Relaxed structures from a DFT study of these cases:
- tricarbonyl(trimethylenemethane)ruthenium adsorbed on a full inhibitor layer of hexanethiol (bound by HexSH → C6H13S* + ½ H2; 5.7 per nm²) on bare Ru(0001)
- the reaction Ru(tmm)(CO)3 → Ru(tmm)(CO)2* + CO* (Ru(tmm)(CO)3 = tricarbonyl(trimethylenemethane)ruthenium) at a full inhibitor layer of hexanethiol (bound by HexSH → C6H13S* + ½ H2; 5.7 per nm²) on bare Ru(0001)
- the reaction [C6H13S]* + Ru(tmm)(CO)3 → [C6H13S]Ru(tmm)(CO)2* + CO (Ru(tmm)(CO)3 = tricarbonyl(trimethylenemethane)ruthenium) at a full inhibitor layer of hexanethiol (bound by HexSH → C6H13S* + ½ H2; 5.7 per nm²) on bare Ru(0001)
- the reaction Ru(tmm)(CO)3 → C7H5O3Ru* + H* (by C-H scission; Ru(tmm)(CO)3 = tricarbonyl(trimethylenemethane)ruthenium) at a full inhibitor layer of hexanethiol (bound by HexSH → C6H13S* + ½ H2; 5.7 per nm²) on bare Ru(0001)
- tricarbonyl(trimethylenemethane)ruthenium adsorbed on a full inhibitor layer of hexanethiol (bound by HexSH → C6H13S* + ½ H2; 5.7 per nm²), less one molecule per cell, on bare Ru(0001)
- the reaction Ru(tmm)(CO)3 → Ru(tmm)(CO)2* + CO* (Ru(tmm)(CO)3 = tricarbonyl(trimethylenemethane)ruthenium) at a full inhibitor layer of hexanethiol (bound by HexSH → C6H13S* + ½ H2; 5.7 per nm²), less one molecule per cell, on bare Ru(0001)
- the reaction Ru(tmm)(CO)3 → C7H5O3Ru* + H* (by C-H scission; Ru(tmm)(CO)3 = tricarbonyl(trimethylenemethane)ruthenium) at a full inhibitor layer of hexanethiol (bound by HexSH → C6H13S* + ½ H2; 5.7 per nm²), less one molecule per cell, on bare Ru(0001)
- the reaction [C6H13S]* + Ru(tmm)(CO)3 → [C6H13S]Ru(tmm)(CO)2* + CO (Ru(tmm)(CO)3 = tricarbonyl(trimethylenemethane)ruthenium) at a full inhibitor layer of hexanethiol (bound by HexSH → C6H13S* + ½ H2; 5.7 per nm²), less one molecule per cell, on bare Ru(0001)

They can include metastable forms and reference structures, such as a clean host or a free molecule. Learned potentials proposed many of the starting structures, and made any amorphous part.

A slab (C60H123O2Ru101S9), relaxed in r2SCAN+rVV10 with the first 50 atoms held:
295
Lattice="13.485 0 0 -6.7425 11.6784 0 0 0 35" pbc="T T F"
Ru 0 1.557 6
Ru 2.697 1.557 6
Ru 5.394 1.557 6
Ru 8.091 1.557 6
Ru 10.788 1.557 6
Ru -1.349 3.893 6
Ru 1.348 3.893 6
Ru 4.045 3.893 6
Ru 6.742 3.893 6
Ru 9.439 3.893 6
Ru -2.697 6.229 6
Ru 0 6.229 6
Ru 2.697 6.229 6
Ru 5.394 6.229 6
Ru 8.091 6.229 6
Ru -4.046 8.564 6
Ru -1.349 8.564 6
Ru 1.348 8.564 6
Ru 4.045 8.564 6
Ru 6.742 8.564 6
Ru -5.394 10.9 6
Ru -2.697 10.9 6
Ru 0 10.9 6
Ru 2.697 10.9 6
Ru 5.394 10.9 6
Ru 1.348 0.779 8.126
Ru 4.045 0.779 8.126
Ru 6.742 0.779 8.126
Ru 9.439 0.779 8.126
Ru 12.136 0.779 8.126
Ru 0 3.114 8.126
Ru 2.697 3.114 8.126
Ru 5.394 3.114 8.126
Ru 8.091 3.114 8.126
Ru 10.788 3.114 8.126
Ru -1.349 5.45 8.126
Ru 1.348 5.45 8.126
Ru 4.045 5.45 8.126
Ru 6.742 5.45 8.126
Ru 9.439 5.45 8.126
Ru -2.697 7.786 8.126
Ru 0 7.786 8.126
Ru 2.697 7.786 8.126
Ru 5.394 7.786 8.126
Ru 8.091 7.786 8.126
Ru -4.046 10.121 8.126
Ru -1.349 10.121 8.126
Ru 1.348 10.121 8.126
Ru 4.045 10.121 8.126
Ru 6.742 10.121 8.126
Ru 0.005 1.56 10.229
Ru 5.395 1.575 10.25
Ru 8.092 1.553 10.226
Ru 10.788 1.553 10.228
Ru -1.36 3.9 10.236
Ru 1.36 3.852 10.213
Ru -2.694 6.236 10.233
Ru -0.015 6.224 10.196
Ru 2.708 6.231 10.208
Ru -4.048 8.542 10.241
Ru -1.336 8.552 10.236
Ru 4.035 8.558 10.222
Ru -0.006 10.905 10.22
Ru 2.692 10.904 10.227
Ru 5.412 10.888 10.245
Ru 2.701 1.585 10.28
Ru 4.035 3.882 10.279
Ru 6.743 3.888 10.26
Ru 9.437 3.89 10.262
Ru 5.386 6.225 10.257
Ru 8.095 6.24 10.283
Ru 1.322 8.55 10.258
Ru 6.758 8.566 10.256
Ru -5.382 10.886 10.252
Ru -2.71 10.88 10.257
Ru 1.349 5.439 12.202
Ru 12.171 0.743 12.285
Ru 1.348 0.768 12.31
Ru 4.087 0.757 12.301
Ru 6.728 0.756 12.289
Ru 9.432 0.771 12.301
Ru 0.027 3.124 12.291
Ru 8.046 3.093 12.321
Ru 10.825 3.093 12.33
Ru -1.364 5.422 12.303
Ru 6.71 5.421 12.305
Ru 4.03 5.482 12.323
Ru -2.725 7.777 12.301
Ru 5.42 7.787 12.272
Ru -4.072 10.125 12.331
Ru -1.315 10.106 12.287
Ru 1.37 10.141 12.305
Ru 4.062 10.112 12.287
Ru 6.75 10.138 12.325
Ru 5.364 3.155 12.362
Ru 9.456 5.379 12.359
Ru -0.067 7.75 12.417
Ru 2.656 7.846 12.397
Ru 8.071 7.756 12.618
Ru 2.706 3.101 12.703
C 2.383 6.357 13.834
S 10.838 1.435 14.007
S 2.713 9.49 14.068
S -1.265 11.577 14.082
S 6.426 7.22 14.217
S -5.194 11.084 14.175
S 0.977 3.637 14.302
S 8.901 4.049 14.251
S -3.791 7.365 14.268
S 4.312 2.862 14.42
Ru 0.331 5.996 14.407
O 3.418 6.037 14.433
C -0.33 7.826 14.481
H 7.516 0.127 15.287
O -0.676 8.643 15.277
H 0.526 1.562 15.411
H -2.157 6.154 15.446
C 6.506 0.456 15.523
H 6.479 1.548 15.476
H -1.696 4.457 15.489
H 5.472 9.014 15.489
H 2.618 1.03 15.602
H 6.941 4.503 15.617
H 4.952 4.892 15.624
C -1.326 5.476 15.64
H -2.653 8.989 15.588
H -4.401 9.25 15.572
C 0.443 2.603 15.721
C 8.005 4.701 15.734
H 8.172 5.779 15.722
C 6.277 8.312 15.717
C -3.623 8.508 15.696
H -3.325 11.144 15.668
C -4.292 11.639 15.731
C 10.502 1.578 15.81
H -0.617 2.843 15.808
H 7.207 8.875 15.767
H 1.112 9.54 15.794
C 2.186 9.715 15.819
H 9.417 1.475 15.874
C 4.323 4.033 15.852
H 3.306 4.398 15.974
H 2.364 10.774 16.013
H 10.742 2.614 16.053
C 0.676 6.35 16.513
H 2.854 7.799 16.52
H 4.236 11.268 16.533
H 12.284 0.743 16.689
H 0.679 7.423 16.668
C 11.201 0.633 16.768
H -0.834 10.498 16.775
C -0.767 11.589 16.829
H 9.697 4.145 16.914
C -0.62 5.737 16.929
H 1.583 5.919 16.947
H -3.408 6.713 16.884
C 2.857 8.84 16.854
H 0.721 0.04 17.025
H 4.961 0.285 16.971
H 2.172 2.533 16.999
C 1.174 2.974 16.997
H 8.383 2.982 16.97
H 5.859 3.07 17.022
H 1.319 4.053 17.001
C 8.606 4.055 16.973
H 6.733 6.664 17.015
H 5.032 7.062 16.956
C 6.034 7.504 16.982
C -3.746 7.747 17.01
H 3.9 9.135 16.981
C -5.017 11.286 17.018
H 4.29 2.308 17.138
C 4.787 3.284 17.086
H -5.164 10.205 17.071
H 8.685 7.688 17.298
H -1.871 8.247 17.917
H 1.111 11.641 17.873
C 6.827 0.313 18.026
H 1.052 8.755 18.027
H 6.884 1.406 18.097
C -2.937 8.366 18.144
H 9.632 1.036 18.186
C 10.728 1.004 18.176
H -0.595 3.029 18.179
C -1.058 5.456 18.158
C 6.216 8.34 18.25
H 7.187 8.846 18.213
C 2.115 8.972 18.184
H -3.124 9.441 18.201
H -3.22 11.366 18.203
C 2.491 0.039 18.273
H 2.552 1.128 18.325
C 0.415 2.619 18.269
C 8.155 4.654 18.298
H -2.025 4.984 18.307
H 8.447 5.707 18.336
H 5.473 9.145 18.286
H 0.308 1.537 18.386
H 11.045 2.032 18.385
C 4.489 4.055 18.367
H 3.421 4.298 18.4
H 7.064 4.634 18.374
H 5.013 5.017 18.354
H 2.158 10.013 18.523
H 2.796 7.057 18.907
H -0.474 5.682 19.046
H -0.564 10.336 19.24
H 4.022 10.783 19.195
C 11.188 0.109 19.316
C 2.651 8.077 19.289
C -0.461 11.426 19.331
H 5.534 11.661 19.291
H 9.854 3.902 19.391
H 1.191 4.282 19.385
H -3.088 6.642 19.412
H 5.271 0.137 19.488
H 8.442 2.874 19.478
C 1.054 3.202 19.522
C 8.761 3.925 19.492
H 6.959 6.784 19.536
C 6.151 7.522 19.535
C -3.252 7.723 19.487
H 4.348 2.306 19.609
H 5.941 3.03 19.591
C 4.87 3.272 19.617
H 5.219 6.947 19.567
H 3.639 8.434 19.598
H -4.774 10.083 19.562
C -4.86 11.176 19.561
H -5.935 11.39 19.59
H 2.058 2.787 19.66
H -4.32 7.853 19.717
H 0.804 7.521 20.218
H -1.358 8.164 20.385
H 1.391 11.321 20.399
C 7.138 0.076 20.543
C 1.729 8.037 20.501
H 9.708 0.978 20.599
H 7.284 1.162 20.598
H -0.776 3.387 20.612
C -2.42 8.271 20.636
C 10.761 0.689 20.662
H 7.158 9.005 20.715
H -2.598 9.348 20.734
C 2.538 0.05 20.821
H 2.419 1.138 20.844
H 11.308 1.619 20.836
C 0.219 2.951 20.769
C 8.399 4.55 20.832
H 8.726 5.595 20.836
C 6.256 8.388 20.783
H 1.439 9.06 20.765
H 5.419 9.095 20.798
H -3.126 11.544 20.776
H 0.064 1.871 20.884
C 4.551 4.006 20.91
H 3.486 4.262 20.92
H 7.309 4.575 20.938
H 5.09 4.96 20.925
H 2.709 6.357 21.46
C 2.358 7.361 21.71
H 3.643 10.499 21.697
H -0.343 10.171 21.829
C 4.214 11.422 21.837
H 10.106 3.8 21.938
H -2.475 6.507 21.896
C -0.193 11.253 21.855
C 0.831 3.518 22.041
C 9.016 3.82 22.016
H 0.976 4.599 21.957
C -2.707 7.574 21.959
H 5.264 11.143 21.953
H 5.579 0.037 22.051
H 8.674 2.782 22.062
H 7.152 6.929 22.113
C 6.284 7.592 22.079
H 3.222 7.929 22.066
H -4.602 10.048 22.136
C -4.766 11.129 22.102
H 4.331 2.259 22.173
H 5.959 2.933 22.165
H 1.807 3.069 22.245
C 4.897 3.194 22.15
H 5.393 6.969 22.181
H -3.764 7.662 22.227
H -5.843 11.302 22.178
H 1.653 7.274 22.54
H 0.46 11.481 22.7
H 10.628 0.2 22.773
H -2.121 7.997 22.777
H 0.194 3.334 22.908
H 8.757 4.299 22.963
H 6.33 8.249 22.951
H -4.295 11.563 22.987
H 4.676 3.742 23.069

A slab (C55H110O3Ru101S8), relaxed in r2SCAN+rVV10 with the first 50 atoms held:
277
Lattice="13.485 0 0 -6.7425 11.6784 0 0 0 32.5" pbc="T T F"
Ru 0 1.557 6
Ru 2.697 1.557 6
Ru 5.394 1.557 6
Ru 8.091 1.557 6
Ru 10.788 1.557 6
Ru -1.349 3.893 6
Ru 1.348 3.893 6
Ru 4.045 3.893 6
Ru 6.742 3.893 6
Ru 9.439 3.893 6
Ru -2.697 6.229 6
Ru 0 6.229 6
Ru 2.697 6.229 6
Ru 5.394 6.229 6
Ru 8.091 6.229 6
Ru -4.046 8.564 6
Ru -1.349 8.564 6
Ru 1.348 8.564 6
Ru 4.045 8.564 6
Ru 6.742 8.564 6
Ru -5.394 10.9 6
Ru -2.697 10.9 6
Ru 0 10.9 6
Ru 2.697 10.9 6
Ru 5.394 10.9 6
Ru 1.348 0.779 8.126
Ru 4.045 0.779 8.126
Ru 6.742 0.779 8.126
Ru 9.439 0.779 8.126
Ru 12.136 0.779 8.126
Ru 0 3.114 8.126
Ru 2.697 3.114 8.126
Ru 5.394 3.114 8.126
Ru 8.091 3.114 8.126
Ru 10.788 3.114 8.126
Ru -1.349 5.45 8.126
Ru 1.348 5.45 8.126
Ru 4.045 5.45 8.126
Ru 6.742 5.45 8.126
Ru 9.439 5.45 8.126
Ru -2.697 7.786 8.126
Ru 0 7.786 8.126
Ru 2.697 7.786 8.126
Ru 5.394 7.786 8.126
Ru 8.091 7.786 8.126
Ru -4.046 10.121 8.126
Ru -1.349 10.121 8.126
Ru 1.348 10.121 8.126
Ru 4.045 10.121 8.126
Ru 6.742 10.121 8.126
Ru 8.095 1.548 10.235
Ru 0 1.569 10.247
Ru 2.686 1.559 10.235
Ru 4.037 3.893 10.242
Ru 6.734 3.894 10.24
Ru 9.435 3.911 10.246
Ru -2.708 6.227 10.231
Ru 5.393 6.234 10.235
Ru -4.043 8.56 10.249
Ru 1.346 8.561 10.235
Ru 4.031 8.559 10.238
Ru 6.728 8.568 10.245
Ru -5.399 10.911 10.234
Ru -2.697 10.901 10.243
Ru 2.7 10.901 10.245
Ru 5.398 10.898 10.245
Ru 5.394 1.562 10.251
Ru 10.788 1.558 10.259
Ru -1.358 3.897 10.282
Ru 1.345 3.883 10.255
Ru -0.003 6.216 10.253
Ru 2.696 6.231 10.259
Ru 8.125 6.206 10.284
Ru -1.349 8.558 10.252
Ru 0.01 10.898 10.251
Ru 1.348 0.823 12.331
Ru 4.09 0.773 12.283
Ru 6.741 0.8 12.329
Ru 9.43 0.756 12.279
Ru 12.096 0.807 12.336
Ru 0.002 3.111 12.305
Ru 2.688 3.118 12.341
Ru 5.406 3.117 12.299
Ru 8.064 3.09 12.282
Ru 10.825 3.089 12.318
Ru 1.323 5.414 12.283
Ru 4.025 5.44 12.32
Ru 6.703 5.469 12.317
Ru -2.693 7.828 12.314
Ru 0.021 7.785 12.308
Ru 2.726 7.774 12.326
Ru 5.415 7.768 12.29
Ru 8.056 7.803 12.31
Ru -4.033 10.11 12.313
Ru -1.386 10.123 12.313
Ru 1.363 10.115 12.316
Ru 4.054 10.138 12.311
Ru 6.76 10.129 12.307
Ru -1.281 5.422 12.359
Ru 9.423 5.398 12.577
S -2.555 6.398 14.02
S -5.38 10.935 14.014
S 5.417 0.067 14.112
S 6.75 6.97 14.145
S 1.267 8.618 14.07
S 9.08 3.708 14.196
S 3.722 4.098 14.195
S 4.614 11.313 14.243
H 4.517 7.448 15.018
H 9.076 0.116 15.054
H 1.615 4.83 15.132
H 6.938 4.168 15.175
H 3.575 0.823 15.443
C 5.519 7.527 15.446
H -0.551 9.241 15.436
C 10.083 0.17 15.481
C 2.624 4.74 15.549
C 4.649 0.795 15.637
C 7.932 4.058 15.613
H 5.734 8.587 15.614
H 10.308 1.212 15.724
H 5.012 1.825 15.678
C 0.488 9.026 15.696
H 2.991 5.74 15.795
C -2.877 6.553 15.831
C -5.659 11.005 15.831
H 9.529 6.721 15.904
H 6.74 11.108 15.928
H 8.235 5.024 16.023
H 7.987 8.874 16.037
H 0.956 9.956 16.029
H 10.744 4.428 16.124
H -2.368 7.472 16.135
H 1.553 0.247 16.187
H 7.649 2.022 16.245
H 0.215 6.994 16.34
H 3.254 9.904 16.387
H 2.28 2.829 16.458
H 5.405 5.647 16.463
H -4.041 9.742 16.471
C -5.134 9.775 16.545
C -2.413 5.345 16.625
H -1.317 5.309 16.627
C 7.978 2.977 16.673
C 2.677 3.811 16.744
C 5.683 6.683 16.691
C 0.6 7.938 16.742
H -2.024 10.624 16.715
C 3.505 10.931 16.684
C -1.759 11.675 16.879
H 9.011 2.83 17.008
H 3.726 3.65 17.024
H 6.741 6.658 16.979
H 1.655 7.765 16.988
H 4.565 10.908 16.97
H 6.066 0.014 17.055
H 6.056 3.395 17.564
H 3.793 7.225 17.579
H 1.62 11.411 17.625
H 0.855 4.451 17.704
H -1.235 8.433 17.761
H 3.17 0.572 17.885
C 7.11 3.361 17.87
C 4.854 7.198 17.861
C 2.681 11.341 17.897
C 1.92 4.352 17.95
H 9.443 5.389 18.029
C -0.167 8.341 18
C -5.571 9.771 18.006
C 4.243 0.517 18.106
C -2.945 5.37 18.054
H 5.132 8.237 18.078
H 6.817 9.802 18.051
H 9.718 0.672 18.213
H 7.36 4.386 18.175
H 2.275 5.367 18.174
H 4.558 1.546 18.319
H 8.1 7.642 18.297
H 0.151 9.346 18.306
H 10.724 3.248 18.379
H -2.642 6.301 18.55
H -5.23 10.691 18.497
H 2.567 9.363 18.736
H 6.944 1.429 18.824
H -3.974 8.553 18.79
C 8.413 8.569 18.794
H -1.388 4.175 18.938
C 11.001 4.181 18.886
H 4.732 5.316 18.901
H -0.296 6.377 18.888
H 1.684 2.478 18.994
C 7.269 2.445 19.075
C 5.028 6.352 19.114
H -2.585 10.296 19.11
C 2.843 10.374 19.063
C 2.087 3.481 19.188
C 0.003 7.392 19.177
H 8.334 2.363 19.327
H 3.903 10.319 19.345
C -2.284 11.327 19.338
H 3.16 3.34 19.384
H 6.093 6.309 19.376
H 1.067 7.325 19.437
H -1.211 11.279 19.566
H 3.17 6.88 20.045
H 0.961 10.843 19.983
H 5.434 2.973 20.063
H -1.86 7.844 20.141
H 0.357 4.186 20.244
H 9.329 4.177 20.235
H 6.811 8.551 20.218
C 7.909 8.563 20.232
H 2.631 0.167 20.348
C 6.506 2.941 20.296
C 10.424 4.182 20.296
C 4.236 6.87 20.304
C 2.013 10.753 20.282
O 12.963 0.14 20.409
C 1.43 4.066 20.428
C -0.794 7.836 20.398
H 6.793 3.98 20.5
H 4.502 7.917 20.49
C 3.706 0.135 20.569
H 9.05 0.071 20.631
H 1.816 5.077 20.596
H 8.163 6.438 20.578
H -0.539 8.876 20.633
H 10.615 2.053 20.665
H -5.293 9.51 20.708
H 3.997 1.168 20.786
H -2.795 5.12 20.794
C 8.434 7.389 21.044
C 10.897 3.001 21.133
H -3.959 7.416 21.111
H 1.852 8.748 21.082
H -1.499 3.002 21.236
H 6.48 1.048 21.354
H 4.198 4.995 21.39
H -0.815 5.921 21.423
C 2.137 9.747 21.417
C 12.772 0 21.53
C 6.746 2.092 21.535
H 1.225 2.222 21.553
C 4.452 6.044 21.564
C -0.565 6.965 21.625
H -3.097 9.909 21.61
C 1.643 3.225 21.677
H 7.8 2.112 21.823
H 3.169 9.691 21.771
C -2.786 10.942 21.792
H 2.709 3.107 21.894
H 5.498 6.079 21.88
H 0.483 6.992 21.936
H -1.722 10.92 22.045
H 10.466 3.02 22.136
H 8.041 7.383 22.064
H 1.504 10.012 22.266
H 6.16 2.442 22.388
H 3.839 6.401 22.395
H 5.896 8.707 22.412
H -1.171 7.297 22.471
H 1.175 3.68 22.551
H -3.328 11.31 22.665
H -5.428 9.781 22.95
C 5.483 9.155 23.308
C 10.63 0.214 23.428
Ru 5.73 11.386 23.399
O 9.53 0.521 23.501
H 4.5 8.811 23.603
C -5.893 10.206 23.831
C -0.381 1.387 24.056
C 6.377 9.632 24.316
O -0.01 2.365 24.52
H -5.226 10.688 24.535
C 5.753 10.349 25.385
H 4.774 10.034 25.723
H 6.38 10.832 26.124

A slab (C55H110O3Ru101S8), relaxed in r2SCAN+rVV10 with the first 50 atoms held:
277
Lattice="13.485 0 0 -6.7425 11.6784 0 0 0 32.5" pbc="T T F"
Ru 0 1.557 6
Ru 2.697 1.557 6
Ru 5.394 1.557 6
Ru 8.091 1.557 6
Ru 10.788 1.557 6
Ru -1.349 3.893 6
Ru 1.348 3.893 6
Ru 4.045 3.893 6
Ru 6.742 3.893 6
Ru 9.439 3.893 6
Ru -2.697 6.229 6
Ru 0 6.229 6
Ru 2.697 6.229 6
Ru 5.394 6.229 6
Ru 8.091 6.229 6
Ru -4.046 8.564 6
Ru -1.349 8.564 6
Ru 1.348 8.564 6
Ru 4.045 8.564 6
Ru 6.742 8.564 6
Ru -5.394 10.9 6
Ru -2.697 10.9 6
Ru 0 10.9 6
Ru 2.697 10.9 6
Ru 5.394 10.9 6
Ru 1.348 0.779 8.126
Ru 4.045 0.779 8.126
Ru 6.742 0.779 8.126
Ru 9.439 0.779 8.126
Ru 12.136 0.779 8.126
Ru 0 3.114 8.126
Ru 2.697 3.114 8.126
Ru 5.394 3.114 8.126
Ru 8.091 3.114 8.126
Ru 10.788 3.114 8.126
Ru -1.349 5.45 8.126
Ru 1.348 5.45 8.126
Ru 4.045 5.45 8.126
Ru 6.742 5.45 8.126
Ru 9.439 5.45 8.126
Ru -2.697 7.786 8.126
Ru 0 7.786 8.126
Ru 2.697 7.786 8.126
Ru 5.394 7.786 8.126
Ru 8.091 7.786 8.126
Ru -4.046 10.121 8.126
Ru -1.349 10.121 8.126
Ru 1.348 10.121 8.126
Ru 4.045 10.121 8.126
Ru 6.742 10.121 8.126
Ru 0.003 1.567 10.24
Ru 8.088 1.553 10.227
Ru 4.042 3.889 10.231
Ru -2.707 6.228 10.222
Ru 0.002 6.217 10.247
Ru 5.394 6.234 10.246
Ru -4.045 8.562 10.239
Ru -1.348 8.557 10.246
Ru 1.35 8.561 10.232
Ru 4.042 8.561 10.247
Ru -5.394 10.908 10.234
Ru -2.699 10.894 10.243
Ru 0.008 10.904 10.248
Ru 2.693 10.902 10.244
Ru 5.403 10.897 10.249
Ru 2.688 1.559 10.26
Ru 5.398 1.561 10.253
Ru 10.786 1.556 10.253
Ru -1.355 3.889 10.273
Ru 1.342 3.888 10.253
Ru 6.742 3.891 10.252
Ru 9.436 3.909 10.252
Ru 2.695 6.227 10.253
Ru 8.127 6.206 10.29
Ru 6.735 8.566 10.254
Ru 1.33 0.812 12.337
Ru 4.064 0.785 12.306
Ru 6.717 0.772 12.318
Ru 9.432 0.761 12.312
Ru 12.097 0.793 12.315
Ru 0.01 3.113 12.303
Ru 2.66 3.112 12.346
Ru 5.408 3.115 12.328
Ru 8.065 3.073 12.298
Ru 10.828 3.093 12.325
Ru -1.269 5.42 12.338
Ru 1.318 5.413 12.288
Ru 4.032 5.465 12.309
Ru 6.72 5.462 12.316
Ru -2.692 7.846 12.297
Ru 0.015 7.776 12.309
Ru 2.741 7.759 12.323
Ru 5.422 7.763 12.31
Ru 8.065 7.798 12.317
Ru -4.042 10.109 12.308
Ru -1.346 10.117 12.315
Ru 1.353 10.105 12.304
Ru 4.083 10.116 12.316
Ru 6.751 10.123 12.318
Ru 9.431 5.408 12.569
S 4.02 3.944 14.011
S -2.502 6.409 13.968
S 1.361 8.569 14.012
S -5.358 10.907 14.023
S 5.376 0.006 14.103
S 10.783 0.025 14.082
S 9.189 3.697 14.149
S 6.763 7.014 14.137
H 4.749 7.48 15.394
H 7.235 4.052 15.483
H 7.204 0.245 15.622
C 5.806 7.663 15.604
H 5.976 8.744 15.602
C 6.153 0.538 15.696
H 6.103 1.632 15.687
C 8.298 4.129 15.726
H 12.388 0.361 15.81
C 11.305 0.503 15.79
H 3.275 2.024 15.812
C 3.858 4.074 15.847
C -2.372 6.481 15.791
C 1.028 8.99 15.765
H -0.035 9.247 15.765
C -5.082 10.906 15.846
H 11.097 1.574 15.861
H 8.524 5.179 15.923
H 2.277 0.108 16.047
H -2.166 4.354 15.957
H 3.412 5.053 16.04
H -0.653 5.218 15.953
H -1.816 7.4 15.999
H -4.965 8.762 15.959
H -3.41 9.57 15.95
H 1.605 9.898 15.959
H 1.978 3.112 16.245
H 4.884 4.069 16.231
H -3.389 6.603 16.174
C -1.677 5.254 16.343
H -6.062 11.058 16.308
C 3.045 2.918 16.404
C -4.428 9.633 16.351
H 0.87 6.971 16.514
H 8.42 2.202 16.679
H 3.982 10.305 16.658
H 6.08 5.916 16.813
H 2.427 7.738 16.811
C 1.346 7.919 16.79
H -1.318 10.526 16.81
H 2.778 11.58 16.817
H 4.427 0.279 16.947
C 8.712 3.239 16.881
C 6.275 6.993 16.878
C 3.856 11.376 16.864
C -1.275 11.617 16.907
H 9.805 3.24 16.969
H 7.363 7.098 16.966
C 3.347 2.643 17.874
C -1.679 5.256 17.864
C -4.432 9.632 17.878
H 4.4 2.349 17.961
H 0.018 3.947 18.035
H 4.526 7.467 18.054
C 5.618 7.55 18.135
H -0.243 8.469 18.122
C 6.184 0.302 18.2
H 2.76 1.776 18.206
H -1.522 3.129 18.152
H 7.023 3.615 18.18
C 8.118 3.709 18.206
H -2.713 5.305 18.23
H -1.189 6.168 18.23
H -4.257 7.5 18.163
H -2.729 8.352 18.236
C 0.853 8.399 18.152
H 5.838 8.623 18.222
H -5.47 9.705 18.229
H -3.936 10.54 18.241
H 0.471 11.598 18.161
C 11.114 0.019 18.264
H 6.276 1.393 18.279
H 8.32 4.782 18.329
H 1.208 9.426 18.31
H 5.45 11.492 18.313
H 11 1.093 18.455
C -0.99 4.039 18.459
H 3.638 4.696 18.496
C -3.784 8.42 18.532
C 3.097 3.8 18.829
H 2.034 4.072 18.816
H 0.937 6.528 19.236
H 3.745 9.843 19.174
H 8.474 1.885 19.303
H 5.805 5.765 19.322
H 2.583 11.15 19.328
C 8.677 2.959 19.408
H 9.771 3.06 19.412
C 6.094 6.823 19.387
H 7.192 6.829 19.413
H 2.358 7.538 19.433
C 1.263 7.568 19.359
H -1.319 10.348 19.375
C 3.657 10.921 19.365
C -1.255 11.442 19.441
H 4.453 0.13 19.465
C -0.899 4.095 19.977
H 0.735 2.684 20.112
C -3.882 8.452 20.054
O 1.457 0.01 20.287
H 4.615 3.35 20.28
C 3.523 3.467 20.255
H -0.337 4.991 20.266
H -4.932 8.604 20.337
H -0.847 1.968 20.388
H -1.903 4.225 20.401
H 9.572 6.309 20.367
H -2.304 7.012 20.447
H -3.339 9.329 20.428
H 3.112 2.489 20.539
H -0.415 8.205 20.532
C -0.241 2.859 20.569
C 0.676 8.164 20.635
C 6.188 0.156 20.734
H 7.036 3.337 20.744
C 8.126 3.454 20.738
C -3.351 7.184 20.708
H 4.466 7.427 20.651
C 5.562 7.407 20.686
H 1.006 9.206 20.707
H 0.49 11.503 20.691
H 6.221 1.249 20.802
H 8.307 4.531 20.824
H 5.874 8.456 20.768
H 5.26 11.013 20.794
C 4.186 11.239 20.758
H 10.838 0.638 20.938
H 3.419 5.513 20.945
C 3.082 4.522 21.255
H 1.992 4.557 21.317
C 1.35 0.013 21.427
H -0.095 2.955 21.646
H 3.548 9.4 21.717
H 5.734 5.569 21.817
H -3.423 7.219 21.798
H 8.548 1.658 21.879
C 8.734 2.734 21.933
H 0.644 6.408 21.912
C 6.028 6.618 21.902
C 1.038 7.427 21.914
H -1.244 10.172 21.943
C 3.466 10.48 21.864
H 2.402 10.73 21.883
H 9.818 2.876 21.966
H 7.119 6.643 21.989
H 2.121 7.358 22.039
C -1.232 11.265 21.971
H -2.269 11.605 22.034
H 3.467 4.332 22.258
H 7.274 8.963 22.593
H 5.609 7.008 22.831
H 0.634 7.937 22.792
H -3.821 9.43 22.835
H 3.876 10.719 22.847
H 8.323 3.097 22.877
H -0.724 11.572 22.889
Ru -5.561 11.633 23.33
C -0.48 0.894 23.459
C 7.083 9.567 23.47
O 11.997 1.422 23.58
C 2.339 1.431 23.705
C -4.051 10.022 23.713
H 6.077 9.523 23.869
O 3.064 2.279 23.959
H -3.203 10.35 24.301
C -5.314 9.841 24.356
C -5.603 10.774 25.4
H 6.897 10.766 25.848
H -4.794 11.116 26.033
